Relaxed structures from a DFT study of these cases:
- bis(ethylcyclopentadienyl)ruthenium adsorbed on a full inhibitor layer of pivalic acid (bound by tBuCOOH + OH* → C5H9O2* + H2O; 0.7 per nm²) on methylated amorphous SiO2 (a model of SiOCH), with 2.8 Si-CH3 and 1.4 OH per nm²
- the reaction O-H* + Ru(EtCp)2 → O-Ru(EtCp)* + EtCpH (Ru(EtCp)2 = bis(ethylcyclopentadienyl)ruthenium) at a full inhibitor layer of pivalic acid (bound by tBuCOOH + OH* → C5H9O2* + H2O; 0.7 per nm²) on methylated amorphous SiO2 (a model of SiOCH), with 2.8 Si-CH3 and 1.4 OH per nm²
- the reaction [C5H9O2]* + Ru(EtCp)2 → EtCp* + [C5H9O2]Ru(EtCp) (Ru(EtCp)2 = bis(ethylcyclopentadienyl)ruthenium) at a full inhibitor layer of pivalic acid (bound by tBuCOOH + OH* → C5H9O2* + H2O; 0.7 per nm²) on methylated amorphous SiO2 (a model of SiOCH), with 2.8 Si-CH3 and 1.4 OH per nm²

They can include metastable forms and reference structures, such as a clean host or a free molecule. Learned potentials proposed many of the starting structures, and made any amorphous part.

A slab (C23H46O57RuSi29), relaxed in r2SCAN+rVV10 with the first 34 atoms held:
156
Lattice="12.0481 0 0 -0.1842 12.0409 0 0 0 30" pbc="T T F"
H 6.495 8.504 6
H 1.397 2.37 6.221
H 5.891 4.253 6.189
H 11.44 11.547 6.236
O 0.269 11.591 6.618
O 0.771 2.226 6.933
O 8.161 3.645 7.092
H 10.633 4.226 7.212
Si 6.606 3.958 7.436
Si 6.571 8.685 7.449
Si 0.771 0.764 7.654
O 7.192 10.182 7.744
H 2.94 4.14 7.884
Si 9.444 3.98 8.027
O 5.941 2.668 8.148
O 7.549 7.546 8.092
O 5.076 8.57 8.086
O 2.237 0.405 8.21
O 6.488 5.182 8.481
O 9.145 0.083 8.704
O 11.695 0.874 8.784
O 9.067 5.368 8.81
O 3.884 10.753 8.875
O 9.703 2.679 8.951
Si 7.654 6.183 8.968
Si 7.948 10.878 9.001
Si 3.326 0.06 9.346
Si 10.2 1.178 9.301
Si 4.285 9.267 9.312
O 8.806 9.659 9.647
O 2.968 8.441 9.835
O 6.863 11.426 10.101
O 5.329 9.28 10.562
O 2.308 11.819 10.685
Si 3.015 4.296 9.332
O 3.013 5.891 9.464
O 4.476 1.162 9.66
Si 5.367 2.513 9.669
O 4.385 3.744 9.991
O 1.804 3.599 10.158
O 7.295 6.463 10.512
Si 2.854 7.022 10.576
O 6.541 2.626 10.806
O 10.324 1.089 10.906
Si 9.197 9.473 11.214
O 1.413 6.791 11.288
O 10.675 10.009 11.491
O 11.732 3.259 11.557
O 4.14 7.028 11.578
Si 1.306 3.309 11.675
O 9.012 7.958 11.716
Si 7.089 11.463 11.716
Si 10.472 2.331 11.932
O 9.044 3.15 11.882
Si 7.667 7.084 11.948
Si 4.97 8.398 11.92
Si 7.578 2.41 12.035
Si 1.998 0.286 12.134
O 7.933 0.843 12.065
O 8.171 10.346 12.097
O 1.966 1.922 12.22
O 0.303 11.819 12.277
O 6.411 7.964 12.519
O 1.692 4.572 12.651
Si 1.161 6.118 12.747
O 5.862 11.268 12.749
Si 11.443 10.603 12.78
O 3.986 9.229 12.889
O 7.987 5.942 13.018
O 2.755 11.587 13.218
O 11.696 6.125 13.338
O 0.28 9.358 13.298
O 10.763 1.814 13.431
O 7.064 2.758 13.535
H 9.222 3.892 13.733
O 1.927 7.163 13.746
O 10.398 11.232 13.88
Si 3.345 10.275 13.956
Si 1.132 8.471 14.354
Si 5.949 11.252 14.414
Si 10.281 0.681 14.47
O 9.177 4.282 14.617
Si 8.493 5.769 14.559
H 8.254 10.349 14.706
O 8.751 1.001 14.825
H 7.006 9.112 14.769
O 6.203 0.735 14.937
Si 7.356 1.87 14.906
Si 11.28 6.474 14.911
O 9.696 6.825 14.911
O 2.269 9.482 14.891
O 4.516 10.716 14.957
O 1.027 0.323 15.123
C 7.252 10.133 15.067
O 0.047 7.839 15.378
H 11.637 4.131 15.542
H 6.228 5.479 15.467
H 2.895 5.721 15.724
C 7.116 6.055 15.728
H 6.837 7.111 15.7
O 11.055 0.839 15.93
C 11.755 5.095 16.038
C 0.323 0.551 16.076
H 7.249 10.181 16.159
H 3.847 8.164 16.299
H 0.738 5.211 16.38
C 7.24 2.783 16.491
H 6.354 3.417 16.53
C 3.546 5.963 16.55
H 8.119 3.39 16.691
H 7.387 5.819 16.758
C 4.064 7.259 16.847
H 11.115 5.088 16.923
H 2.878 0.812 16.992
H 2.209 11.172 17.168
H 7.143 2.032 17.28
H 4.995 9.913 17.385
C 0.783 0.549 17.52
H 1.202 2.693 17.536
C 4.066 5.048 17.515
C 2.251 0.134 17.573
H 3.862 3.988 17.563
H 0.181 7.415 17.853
H 11.864 10.587 17.885
H 11.604 2.277 18.042
C 4.914 7.159 17.995
C 0.6 1.966 18.087
H 6.728 8.246 18.117
C 11.783 11.593 18.305
H 10.733 11.887 18.298
C 4.91 5.785 18.403
C 5.123 9.645 18.435
H 2.595 0.144 18.61
Ru 2.886 6.566 18.552
C 5.736 8.258 18.591
C 0.792 7.174 18.709
H 4.137 9.681 18.901
H 5.755 10.405 18.9
H 0.476 4.972 18.99
H 0.925 1.979 19.13
H 5.463 5.377 19.236
H 1.707 9.15 19.227
C 0.953 5.887 19.307
H 0.078 11.556 19.341
C 1.608 8.094 19.434
H 5.907 8.039 19.65
C 1.867 6.018 20.397
C 2.279 7.388 20.484
H 2.194 5.217 21.041
H 3.677 8.862 21.087
H 4.806 6.604 21.326
C 3.166 7.999 21.524
C 4.189 7.037 22.115
H 2.537 8.396 22.331
H 3.702 6.215 22.644
H 4.84 7.547 22.825

A slab (C23H46O57RuSi29), relaxed in r2SCAN+rVV10 with the first 34 atoms held:
156
Lattice="12.0481 0 0 -0.1842 12.0409 0 0 0 30" pbc="T T F"
H 6.495 8.504 6
H 1.397 2.37 6.221
H 5.891 4.253 6.189
H 11.44 11.547 6.236
O 0.269 11.591 6.618
O 0.771 2.226 6.933
O 8.161 3.645 7.092
H 10.633 4.226 7.212
Si 6.606 3.958 7.436
Si 6.571 8.685 7.449
Si 0.771 0.764 7.654
O 7.192 10.182 7.744
H 2.94 4.14 7.884
Si 9.444 3.98 8.027
O 5.941 2.668 8.148
O 7.549 7.546 8.092
O 5.076 8.57 8.086
O 2.237 0.405 8.21
O 6.488 5.182 8.481
O 9.145 0.083 8.704
O 11.695 0.874 8.784
O 9.067 5.368 8.81
O 3.884 10.753 8.875
O 9.703 2.679 8.951
Si 7.654 6.183 8.968
Si 7.948 10.878 9.001
Si 3.326 0.06 9.346
Si 10.2 1.178 9.301
Si 4.285 9.267 9.312
O 8.806 9.659 9.647
O 2.968 8.441 9.835
O 6.863 11.426 10.101
O 5.329 9.28 10.562
O 2.308 11.819 10.685
Si 3.015 4.298 9.33
O 3.022 5.894 9.461
O 4.474 1.162 9.661
Si 5.366 2.513 9.668
O 4.38 3.741 9.991
O 1.797 3.606 10.149
O 7.312 6.462 10.518
Si 2.857 7.021 10.575
O 6.539 2.625 10.801
O 10.326 1.088 10.904
Si 9.2 9.483 11.214
O 1.413 6.789 11.279
O 11.725 3.262 11.55
O 10.672 10.047 11.484
O 4.141 7.029 11.579
Si 1.298 3.319 11.666
O 9.024 7.969 11.72
Si 7.089 11.465 11.716
Si 10.465 2.334 11.928
O 9.037 3.153 11.874
Si 4.974 8.397 11.917
Si 7.573 2.411 12.033
Si 7.682 7.087 11.956
Si 2.007 0.297 12.131
O 7.931 0.846 12.065
O 8.172 10.35 12.099
O 1.964 1.931 12.209
O 0.321 11.827 12.348
O 6.414 7.961 12.518
O 1.689 4.576 12.643
Si 1.162 6.124 12.743
O 5.861 11.262 12.746
Si 11.43 10.606 12.795
O 3.979 9.243 12.866
O 8.014 5.959 13.038
O 11.699 6.137 13.334
O 0.244 9.34 13.295
O 2.751 11.628 13.251
O 10.755 1.811 13.418
O 7.052 2.764 13.527
H 9.211 3.872 13.741
O 1.935 7.173 13.733
Si 3.352 10.284 13.943
O 10.407 11.248 13.903
Si 1.129 8.474 14.344
Si 5.958 11.247 14.414
Si 10.277 0.699 14.486
O 9.161 4.254 14.627
Si 8.507 5.755 14.581
H 7.042 9.117 14.745
O 8.744 1.025 14.833
H 8.272 10.377 14.77
O 6.196 0.734 14.919
Si 7.34 1.878 14.903
Si 11.313 6.462 14.923
O 2.248 9.514 14.855
O 4.521 10.711 14.946
O 9.725 6.781 14.962
C 7.258 10.135 15.076
O 0.072 7.83 15.386
H 6.22 5.516 15.452
H 11.484 4.119 15.61
C 7.122 6.057 15.739
H 6.885 7.122 15.726
O 11.195 1.02 15.823
H 4.61 8.273 15.939
H 0.908 5.02 16.013
C 11.864 5.068 15.989
H 7.218 10.159 16.168
H 2.563 6.588 16.412
C 7.168 2.787 16.485
H 6.237 3.354 16.508
H 7.997 3.454 16.697
H 7.367 5.8 16.77
C 4.411 7.763 16.869
C 10.922 0.424 17.018
H 11.519 5.196 17.016
H 2.911 11.131 17.046
H 0.796 2.438 17.055
C 3.323 6.875 17.123
O 10.078 11.458 17.077
H 0.696 9.588 17.229
H 7.111 2.032 17.273
H 10.375 2.985 17.477
H 1.512 0.977 17.76
C 0.793 1.781 17.924
C 2.556 10.627 17.931
C 1.395 9.798 18.025
C 5.181 7.87 18.066
H 11.155 8.032 18.097
C 11.445 1.22 18.2
H 6.071 8.469 18.189
C 10.444 2.378 18.381
Ru 3.169 8.606 18.437
C 3.42 6.441 18.482
H 0.357 6.851 18.484
H 9.45 1.999 18.627
H 1.124 2.354 18.793
C 11.632 7.49 18.915
H 2.751 5.756 18.982
C 4.572 7.055 19.076
H 10.782 3.015 19.201
C 3.19 10.64 19.212
H -0.059 11.572 19.348
C 11.453 0.343 19.448
H 10.876 6.861 19.388
C 1.306 9.288 19.361
H 4.093 11.174 19.466
H 10.285 11.951 19.63
C 0.205 8.447 19.926
C 2.421 9.816 20.091
H 11.736 0.947 20.313
H 11.474 9.11 20.323
H 5.729 5.928 20.451
C 5.077 6.811 20.463
H 6.735 8.215 20.482
H 0.597 7.888 20.781
H 4.229 6.552 21.103
C 5.837 7.988 21.06
H 5.21 8.882 21.064
H 2.632 9.622 21.132
H 6.149 7.775 22.083

A slab (C23H46O57RuSi29), relaxed in r2SCAN+rVV10 with the first 34 atoms held:
156
Lattice="12.0481 0 0 -0.1842 12.0409 0 0 0 30" pbc="T T F"
H 6.495 8.504 6
H 1.397 2.37 6.221
H 5.891 4.253 6.189
H 11.44 11.547 6.236
O 0.269 11.591 6.618
O 0.771 2.226 6.933
O 8.161 3.645 7.092
H 10.633 4.226 7.212
Si 6.606 3.958 7.436
Si 6.571 8.685 7.449
Si 0.771 0.764 7.654
O 7.192 10.182 7.744
H 2.94 4.14 7.884
Si 9.444 3.98 8.027
O 5.941 2.668 8.148
O 7.549 7.546 8.092
O 5.076 8.57 8.086
O 2.237 0.405 8.21
O 6.488 5.182 8.481
O 9.145 0.083 8.704
O 11.695 0.874 8.784
O 9.067 5.368 8.81
O 3.884 10.753 8.875
O 9.703 2.679 8.951
Si 7.654 6.183 8.968
Si 7.948 10.878 9.001
Si 3.326 0.06 9.346
Si 10.2 1.178 9.301
Si 4.285 9.267 9.312
O 8.806 9.659 9.647
O 2.968 8.441 9.835
O 6.863 11.426 10.101
O 5.329 9.28 10.562
O 2.308 11.819 10.685
Si 3.015 4.296 9.332
O 3.012 5.891 9.465
O 4.476 1.163 9.66
Si 5.367 2.513 9.669
O 4.384 3.744 9.991
O 1.803 3.599 10.157
O 7.296 6.463 10.512
Si 2.854 7.022 10.577
O 6.541 2.627 10.806
O 10.324 1.089 10.906
Si 9.198 9.473 11.214
O 1.414 6.791 11.29
O 10.676 10.009 11.49
O 11.732 3.259 11.558
O 4.14 7.028 11.578
Si 1.307 3.309 11.675
O 9.013 7.959 11.717
Si 7.089 11.464 11.715
Si 10.473 2.331 11.932
O 9.044 3.151 11.882
Si 7.668 7.084 11.949
Si 4.971 8.398 11.92
Si 7.578 2.411 12.035
Si 1.998 0.287 12.134
O 7.932 0.844 12.064
O 8.173 10.348 12.097
O 1.968 1.923 12.22
O 0.303 11.821 12.277
O 6.411 7.964 12.519
O 1.694 4.572 12.65
Si 1.162 6.118 12.749
O 5.862 11.267 12.749
Si 11.445 10.604 12.778
O 3.986 9.229 12.888
O 7.988 5.942 13.019
O 2.756 11.588 13.218
O 11.698 6.124 13.341
O 0.284 9.359 13.294
O 10.763 1.813 13.43
O 7.064 2.76 13.534
H 9.224 3.892 13.732
O 1.928 7.163 13.748
O 10.399 11.231 13.879
Si 3.346 10.276 13.955
Si 1.133 8.473 14.353
Si 5.95 11.252 14.414
Si 10.281 0.68 14.469
O 9.181 4.281 14.616
Si 8.495 5.768 14.559
H 8.254 10.345 14.695
O 8.749 0.999 14.822
H 7.003 9.112 14.784
O 6.202 0.736 14.935
Si 7.356 1.87 14.905
Si 11.282 6.476 14.913
O 9.697 6.824 14.913
O 2.269 9.484 14.891
O 4.517 10.716 14.956
O 1.026 0.327 15.124
C 7.254 10.136 15.067
O 0.045 7.845 15.376
H 6.231 5.473 15.468
H 11.624 4.136 15.566
H 2.927 5.746 15.738
C 7.118 6.052 15.729
H 6.837 7.106 15.7
O 11.052 0.838 15.93
C 11.761 5.105 16.047
C 0.32 0.55 16.077
H 7.262 10.196 16.159
H 3.895 8.189 16.282
H 0.751 5.215 16.371
C 7.243 2.781 16.491
H 6.354 3.412 16.533
C 3.568 5.996 16.569
H 8.12 3.391 16.69
H 7.389 5.817 16.759
C 4.094 7.293 16.85
H 11.137 5.117 16.945
H 2.872 0.789 17
H 2.193 11.151 17.165
H 7.151 2.028 17.279
H 5.029 9.946 17.359
C 0.775 0.536 17.522
C 2.24 0.112 17.576
H 1.205 2.678 17.553
H 3.866 4.035 17.612
C 4.074 5.093 17.553
H 0.184 7.445 17.813
H 11.832 10.579 17.865
C 4.933 7.204 18.006
C 0.599 1.95 18.098
H 11.605 2.267 18.054
H 6.752 8.283 18.125
C 11.765 11.58 18.298
H 10.719 11.887 18.299
C 4.915 5.837 18.436
C 5.151 9.694 18.413
H 2.582 0.113 18.614
Ru 2.894 6.637 18.555
C 5.757 8.306 18.593
C 0.794 7.236 18.677
H 4.162 9.742 18.873
H 5.784 10.457 18.87
H 0.483 5.046 19.035
H 0.921 1.955 19.142
H 1.687 9.235 19.138
H 5.463 5.437 19.276
C 0.958 5.972 19.319
H 0.064 11.525 19.331
C 1.599 8.185 19.376
H 5.92 8.102 19.655
C 1.861 6.146 20.411
C 2.265 7.52 20.455
H 3.661 9.011 21.017
H 2.179 5.372 21.093
H 4.77 6.755 21.373
C 3.137 8.17 21.482
C 4.143 7.229 22.131
H 2.497 8.606 22.259
H 3.643 6.437 22.691
H 4.788 7.768 22.827

A slab (C23H46O57RuSi29), relaxed in r2SCAN+rVV10 with the first 34 atoms held:
156
Lattice="12.0481 0 0 -0.1842 12.0409 0 0 0 30" pbc="T T F"
H 6.495 8.504 6
H 1.397 2.37 6.221
H 5.891 4.253 6.189
H 11.44 11.547 6.235
O 0.269 11.591 6.618
O 0.771 2.226 6.933
O 8.161 3.645 7.092
H 10.633 4.226 7.212
Si 6.606 3.958 7.436
Si 6.571 8.685 7.449
Si 0.771 0.764 7.654
O 7.192 10.182 7.744
H 2.94 4.14 7.884
Si 9.444 3.98 8.027
O 5.941 2.668 8.148
O 7.549 7.546 8.092
O 5.076 8.57 8.086
O 2.237 0.405 8.21
O 6.488 5.182 8.481
O 9.145 0.083 8.704
O 11.695 0.874 8.784
O 9.067 5.368 8.81
O 3.884 10.753 8.875
O 9.703 2.679 8.951
Si 7.654 6.183 8.968
Si 7.948 10.878 9.001
Si 3.326 0.06 9.346
Si 10.2 1.178 9.301
Si 4.285 9.267 9.312
O 8.806 9.659 9.647
O 2.968 8.441 9.835
O 6.863 11.426 10.101
O 5.329 9.28 10.562
O 2.308 11.819 10.685
Si 3.022 4.288 9.32
O 3.056 5.885 9.441
O 4.476 1.158 9.66
Si 5.361 2.512 9.657
O 4.378 3.735 9.996
O 1.803 3.57 10.113
Si 2.868 7.012 10.548
O 7.335 6.364 10.56
O 6.549 2.648 10.756
O 10.36 1.11 10.904
O 1.408 6.758 11.208
Si 9.174 9.46 11.211
O 10.659 9.966 11.512
Si 1.33 3.292 11.639
O 11.759 3.292 11.559
O 4.127 7.037 11.583
O 8.997 7.934 11.647
O 9.064 3.207 11.723
Si 7.098 11.5 11.723
Si 10.467 2.393 11.895
Si 7.626 2.472 11.945
Si 4.984 8.393 11.92
O 7.947 0.891 12.01
Si 7.699 7.026 11.999
Si 1.953 0.265 12.118
O 8.157 10.353 12.099
O 1.946 1.895 12.201
O 0.272 11.772 12.27
O 6.415 7.929 12.504
O 1.807 4.551 12.579
Si 1.212 6.073 12.663
Si 11.404 10.575 12.802
O 5.894 11.342 12.806
O 4.044 9.239 12.929
O 2.668 11.537 13.21
O 11.759 5.992 13.264
O 8.072 6.086 13.255
O 10.694 1.877 13.41
O 7.126 2.876 13.43
O 0.182 9.325 13.412
O 1.945 7.156 13.646
H 10.041 8.304 13.932
O 10.365 11.259 13.867
Si 3.298 10.256 13.953
H 8.442 8.998 14.085
H 5.48 6.256 14.307
Si 10.204 0.711 14.401
Si 1.098 8.373 14.354
Si 5.837 11.456 14.464
C 9.155 8.34 14.566
O 8.648 0.959 14.696
Si 7.357 1.98 14.784
Si 8.563 6.598 14.785
O 6.072 0.984 14.883
Si 11.54 6.063 14.908
O 2.238 9.414 14.88
O 4.4 10.864 14.952
O 0.955 0.677 15.087
O 9.98 5.818 15.181
C 4.875 6.315 15.198
H 8.08 10.645 15.214
O 0.098 7.567 15.366
H 0.111 3.766 15.451
H 4.724 8.519 15.549
H 9.455 8.783 15.516
H 6.814 9.437 15.482
C 7.038 10.504 15.468
H 1.528 4.822 15.563
H 4.521 4.155 15.659
C 0.458 4.751 15.772
O 10.925 0.877 15.894
C 4.425 5.192 15.942
O 7.524 6.291 15.918
C 4.52 7.514 15.873
C 0.213 0.735 16.037
H 8.465 3.641 16.17
C 7.57 3.02 16.258
H 6.739 3.704 16.419
H 6.886 10.882 16.485
H 2.734 0.316 16.913
H 0.318 4.831 16.853
H 7.68 2.371 17.131
C 3.788 5.709 17.111
C 3.82 7.146 17.067
H 3.478 9.982 17.096
Ru 5.863 6.345 17.189
H 0.848 10.5 17.179
H 2.31 1.977 17.327
H 8.345 8.885 17.402
C 0.652 0.586 17.481
C 2.136 0.93 17.587
H 2.053 8.074 17.716
H 11.238 10.866 17.699
H 8.853 6.157 17.754
C 0.24 11.141 17.821
H 3.309 5.122 17.881
C 3.109 8.056 18.016
C 3.641 9.482 18.049
H 11.966 2.524 18.143
H 4.715 9.503 18.246
H 7.004 9.54 18.32
H 10.812 1.207 18.373
C 11.869 1.47 18.412
C 7.837 8.834 18.368
H 2.479 0.766 18.611
H 7.305 4.125 18.555
C 7.119 5.184 18.637
C 8.202 6.232 18.625
C 7.309 7.457 18.573
H 3.138 10.063 18.824
H 0.524 10.959 18.86
H 3.122 7.608 19.016
C 5.958 5.719 19.24
C 6.08 7.146 19.192
H 9.153 10.281 19.314
H 0.173 1.346 19.439
H 8.826 6.212 19.535
H 9.687 8.61 19.496
C 8.809 9.257 19.474
H 5.351 7.856 19.554
H 5.131 5.166 19.659
H 8.331 9.209 20.455

A slab (C16H36O57RuSi29), relaxed in r2SCAN+rVV10 with the first 34 atoms held:
139
Lattice="12.0481 0 0 -0.1842 12.0409 0 0 0 30" pbc="T T F"
H 6.495 8.504 6
H 1.397 2.37 6.221
H 5.891 4.253 6.189
H 11.44 11.547 6.235
O 0.269 11.591 6.618
O 0.771 2.226 6.933
O 8.161 3.645 7.092
H 10.633 4.226 7.212
Si 6.606 3.958 7.436
Si 6.571 8.685 7.449
Si 0.771 0.764 7.654
O 7.192 10.182 7.744
H 2.94 4.14 7.884
Si 9.444 3.98 8.027
O 5.941 2.668 8.148
O 7.549 7.546 8.092
O 5.076 8.57 8.086
O 2.237 0.405 8.21
O 6.488 5.182 8.481
O 9.145 0.083 8.704
O 11.695 0.874 8.784
O 9.067 5.368 8.81
O 3.884 10.753 8.875
O 9.703 2.679 8.951
Si 7.654 6.183 8.968
Si 7.948 10.878 9.001
Si 3.326 0.06 9.346
Si 10.2 1.178 9.301
Si 4.285 9.267 9.312
O 8.806 9.659 9.647
O 2.968 8.441 9.835
O 6.863 11.426 10.101
O 5.329 9.28 10.562
O 2.308 11.819 10.685
Si 3.029 4.282 9.319
O 3.072 5.879 9.433
O 4.478 1.157 9.66
Si 5.366 2.509 9.661
O 4.386 3.735 10.003
O 1.815 3.55 10.105
O 7.317 6.382 10.538
Si 2.866 7.008 10.535
O 6.541 2.64 10.78
O 10.345 1.098 10.906
O 1.392 6.747 11.16
Si 9.172 9.47 11.215
O 11.763 3.263 11.538
O 10.648 9.994 11.526
Si 1.333 3.277 11.631
O 4.121 7.034 11.577
O 9.062 3.201 11.712
O 9.008 7.943 11.65
Si 7.087 11.496 11.732
Si 10.464 2.384 11.893
Si 4.994 8.382 11.921
O 7.933 0.887 12.046
Si 7.63 2.47 11.963
Si 7.709 7.024 11.967
Si 1.955 0.253 12.125
O 8.141 10.344 12.103
O 1.963 1.889 12.211
O 0.261 11.792 12.279
O 6.424 7.904 12.498
O 1.783 4.557 12.55
Si 1.173 6.075 12.617
Si 11.374 10.615 12.823
O 5.891 11.337 12.824
H 4.671 4.627 13.026
O 4.074 9.212 12.96
O 8.127 5.999 13.128
O 11.722 5.98 13.213
O 2.664 11.492 13.199
O 10.679 1.898 13.418
O 7.157 2.901 13.456
O 0.13 9.369 13.467
O 1.887 7.182 13.584
O 10.318 11.302 13.871
Si 3.303 10.228 13.972
C 4.397 4.717 14.068
H 9.915 8.343 14.164
H 8.24 8.853 14.169
Si 1.06 8.375 14.348
Si 10.194 0.753 14.436
H 4.453 6.94 14.416
Si 5.826 11.455 14.486
H 4.097 2.58 14.694
Si 8.533 6.431 14.689
C 8.961 8.227 14.68
O 8.652 1.046 14.784
Si 7.322 2.017 14.827
C 4.302 5.946 14.806
O 6.063 0.994 14.884
Si 11.525 6.029 14.862
O 2.239 9.37 14.879
C 4.093 3.629 14.952
O 4.387 10.872 14.966
O 0.958 0.585 15.058
O 9.969 5.741 15.127
O 0.058 7.537 15.331
H 8.068 10.641 15.254
H 0.111 3.737 15.388
H 1.52 4.799 15.51
H 6.769 9.471 15.547
C 7.024 10.529 15.518
Ru 5.799 4.758 15.612
C 0.451 4.724 15.713
O 7.417 5.916 15.685
H 9.094 8.601 15.696
O 10.959 0.897 15.905
C 0.241 0.663 16.025
C 3.849 4.177 16.239
C 3.983 5.614 16.171
H 4.433 8.405 16.329
C 7.496 3.008 16.378
H 8.311 3.732 16.352
H 6.88 10.925 16.529
H 6.567 3.463 16.83
H 0.304 4.798 16.793
H 2.316 11.436 16.934
H 2.717 1.138 17.03
H 7.731 2.263 17.148
H 3.632 3.617 17.138
H 5.723 7.524 17.159
C 4.67 7.81 17.212
C 3.784 6.572 17.298
H 2.726 6.872 17.305
H 0.042 10.39 17.409
C 2.205 0.288 17.485
C 0.691 0.482 17.461
H 0.793 2.609 17.907
C 11.85 11.272 18.009
H 10.768 11.401 18.021
H 4.522 8.451 18.083
H 11.263 1.882 18.248
H 3.959 6.042 18.24
C 0.292 1.714 18.281
H 2.542 0.188 18.519
H 0.141 11.088 19.031
H 0.589 1.566 19.321

A slab (C9H28O57Si29), relaxed in r2SCAN+rVV10 with the first 34 atoms held:
123
Lattice="12.0481 0 0 -0.1842 12.0409 0 0 0 27.5" pbc="T T F"
H 6.495 8.504 6
H 1.397 2.37 6.221
H 5.891 4.253 6.189
H 11.44 11.547 6.235
O 0.269 11.591 6.618
O 0.771 2.226 6.933
O 8.161 3.645 7.092
H 10.633 4.226 7.212
Si 6.606 3.958 7.436
Si 6.571 8.685 7.449
Si 0.771 0.764 7.654
O 7.192 10.182 7.743
H 2.94 4.14 7.884
Si 9.444 3.98 8.027
O 5.941 2.668 8.148
O 7.549 7.546 8.092
O 5.076 8.57 8.086
O 2.237 0.405 8.21
O 6.488 5.182 8.481
O 9.145 0.083 8.704
O 11.695 0.874 8.784
O 9.067 5.368 8.81
O 3.884 10.753 8.875
O 9.703 2.679 8.951
Si 7.654 6.183 8.968
Si 7.948 10.878 9
Si 3.326 0.06 9.347
Si 10.2 1.178 9.301
Si 4.285 9.267 9.312
O 8.806 9.659 9.647
O 2.968 8.441 9.835
O 6.863 11.426 10.101
O 5.329 9.28 10.562
O 2.308 11.819 10.685
Si 3.018 4.301 9.331
O 3.01 5.895 9.47
O 4.47 1.165 9.661
Si 5.366 2.514 9.669
O 4.388 3.749 9.989
O 1.809 3.598 10.155
O 7.306 6.461 10.516
Si 2.846 7.025 10.584
O 6.532 2.615 10.812
O 10.328 1.094 10.903
Si 9.206 9.479 11.212
O 1.405 6.79 11.294
O 11.728 3.272 11.534
O 10.685 10.024 11.479
O 4.135 7.033 11.584
Si 1.3 3.321 11.67
O 9.022 7.965 11.716
Si 7.097 11.47 11.714
Si 10.462 2.353 11.911
O 9.033 3.168 11.851
Si 4.973 8.399 11.916
Si 7.58 2.412 12.035
Si 7.678 7.088 11.95
Si 2.003 0.292 12.133
O 7.947 0.847 12.071
O 8.173 10.346 12.093
O 1.96 1.928 12.218
O 0.312 11.835 12.352
O 6.413 7.961 12.515
O 1.683 4.577 12.652
O 5.866 11.283 12.742
Si 1.151 6.128 12.763
Si 11.425 10.605 12.793
O 3.994 9.255 12.866
O 8.005 5.958 13.031
O 0.256 9.362 13.316
O 2.736 11.612 13.259
O 10.74 1.849 13.409
O 11.689 6.118 13.365
O 7.079 2.76 13.538
O 1.914 7.181 13.748
H 9.22 3.895 13.765
O 10.344 11.267 13.83
Si 3.359 10.275 13.956
Si 1.124 8.491 14.377
Si 5.966 11.256 14.408
Si 10.299 0.708 14.461
O 9.141 4.278 14.648
Si 8.49 5.78 14.578
H 7.076 9.126 14.661
H 8.28 10.4 14.748
O 6.239 0.734 14.935
O 8.792 1.052 14.892
Si 7.374 1.886 14.922
Si 11.293 6.482 14.944
O 2.292 9.479 14.879
O 4.53 10.733 14.947
O 9.701 6.811 14.956
C 7.27 10.13 15.041
H 2.528 1.287 15.244
H 1.272 2.526 15.442
H 6.211 5.491 15.422
O 0.059 7.839 15.403
C 7.081 6.077 15.718
H 6.803 7.132 15.675
O 11.261 0.937 15.772
H 11.379 4.166 15.765
C 1.978 1.886 15.973
H 0.844 5.038 16.085
C 11.803 5.121 16.072
H 7.213 10.101 16.132
O 0.111 11.025 16.05
C 0.238 0.168 16.246
H 2.697 2.524 16.492
C 7.192 2.8 16.5
H 6.274 3.387 16.517
H 8.035 3.447 16.72
H 7.327 5.842 16.753
H 2.579 11.458 16.921
C 1.266 0.99 17.003
H 11.48 5.332 17.094
H 7.113 2.046 17.288
H 11.913 2.55 17.6
C 2.273 0.05 17.659
C 0.569 1.857 18.057
H 3.035 0.639 18.173
H 1.602 11.441 18.387
H 1.32 2.434 18.599
H 0.031 1.239 18.779
